Relaxed structures from a DFT study of the reaction Bi (adatom) + Si (top layer) → Bi (top layer) + Si (adatom) (incorporation of an adatom) on clean Si(001)-2×1, strained by +1.5% in its plane

They can include metastable forms and reference structures, such as a clean host or a free molecule. Learned potentials proposed many of the starting structures, and made any amorphous part.

A slab (BiH32Si112, net moment 1 μB), relaxed in r2SCAN+rVV10 with the first 64 atoms held:
145
Lattice="15.6054 0 0 0 15.6054 0 0 0 25" pbc="T T F"
H 1.951 0.807 6
H 5.852 0.807 6
H 9.753 0.807 6
H 13.655 0.807 6
H 1.951 3.094 6
H 5.852 3.094 6
H 9.753 3.094 6
H 13.655 3.094 6
H 1.951 4.708 6
H 5.852 4.708 6
H 9.753 4.708 6
H 13.655 4.708 6
H 1.951 6.996 6
H 5.852 6.996 6
H 9.753 6.996 6
H 13.655 6.996 6
H 1.951 8.61 6
H 5.852 8.61 6
H 9.753 8.61 6
H 13.655 8.61 6
H 1.951 10.897 6
H 5.852 10.897 6
H 9.753 10.897 6
H 13.655 10.897 6
H 1.951 12.511 6
H 5.852 12.511 6
H 9.753 12.511 6
H 13.655 12.511 6
H 1.951 14.798 6
H 5.852 14.798 6
H 9.753 14.798 6
H 13.655 14.798 6
Si 1.951 1.951 6.955
Si 5.852 1.951 6.955
Si 9.753 1.951 6.955
Si 13.655 1.951 6.955
Si 1.951 5.852 6.955
Si 5.852 5.852 6.955
Si 9.753 5.852 6.955
Si 13.655 5.852 6.955
Si 1.951 9.753 6.955
Si 5.852 9.753 6.955
Si 9.753 9.753 6.955
Si 13.655 9.753 6.955
Si 1.951 13.655 6.955
Si 5.852 13.655 6.955
Si 9.753 13.655 6.955
Si 13.655 13.655 6.955
Si 0 1.951 8.3
Si 3.901 1.951 8.3
Si 7.803 1.951 8.3
Si 11.704 1.951 8.3
Si 0 5.852 8.3
Si 3.901 5.852 8.3
Si 7.803 5.852 8.3
Si 11.704 5.852 8.3
Si 0 9.753 8.3
Si 3.901 9.753 8.3
Si 7.803 9.753 8.3
Si 11.704 9.753 8.3
Si 0 13.655 8.3
Si 3.901 13.655 8.3
Si 7.803 13.655 8.3
Si 11.704 13.655 8.3
Si 3.953 0.002 9.642
Si 7.779 0.002 9.647
Si 3.916 3.899 9.644
Si 7.759 3.899 9.637
Si 11.716 3.899 9.641
Si 15.555 3.902 9.642
Si 3.96 7.803 9.641
Si 7.785 7.805 9.641
Si 11.759 7.803 9.641
Si 15.586 7.801 9.642
Si 3.92 11.707 9.638
Si 7.753 11.702 9.645
Si 11.72 11.702 9.65
Si 15.547 11.705 9.635
Si 11.764 15.603 9.631
Si 15.592 0.003 9.65
Si 1.983 0.018 10.902
Si 1.926 3.917 10.901
Si 9.731 3.91 10.903
Si 1.977 7.801 10.881
Si 9.777 7.803 10.886
Si 1.925 11.709 10.874
Si 9.729 11.69 10.907
Si 9.785 15.604 10.871
Si 5.863 0.006 11.092
Si 5.837 3.881 11.059
Si 13.628 3.88 11.066
Si 5.877 7.804 11.084
Si 13.676 7.795 11.085
Si 5.825 11.714 11.079
Si 13.637 11.705 11.085
Si 13.673 15.598 11.081
Si 9.751 1.941 12.187
Si 1.931 1.972 12.223
Si 1.926 5.871 12.208
Si 9.73 5.87 12.206
Si 9.725 9.732 12.213
Si 1.922 9.753 12.171
Si 1.935 13.658 12.195
Si 9.754 13.661 12.187
Si 5.896 5.821 12.435
Si 13.638 1.936 12.471
Si 5.832 1.956 12.492
Si 13.671 5.823 12.451
Si 5.864 9.768 12.473
Si 13.689 9.752 12.479
Si 5.837 13.662 12.485
Si 13.647 13.654 12.485
Si 11.582 1.825 13.714
Si 7.907 2.024 13.705
Si 0.069 2.069 13.724
Si 7.926 5.741 13.693
Si 0.105 5.778 13.709
Si 3.852 5.892 13.655
Si 11.613 5.872 13.678
Si 11.614 9.718 13.687
Si 0.157 9.838 13.724
Si 3.775 9.754 13.668
Si 7.917 9.857 13.704
Si 0.101 13.562 13.719
Si 7.908 13.583 13.702
Si 3.772 13.779 13.723
Si 11.583 13.77 13.718
Si 3.769 1.907 13.755
Si 0.952 0.027 14.432
Si 8.809 0.001 14.436
Si 10.67 3.858 14.427
Si 10.673 11.736 14.429
Si 2.843 3.948 14.508
Si 2.847 11.754 14.462
Si 0.616 7.789 14.862
Si 3.266 7.793 14.902
Si 10.98 7.793 14.884
Si 3.183 0.028 15.113
Si 8.449 3.879 15.074
Si 0.626 11.708 15.147
Si 8.447 11.726 15.073
Si 0.585 3.93 15.184
Si 11.038 15.603 15.153
Bi 8.298 7.795 15.427
Si 1.909 6.714 16.408
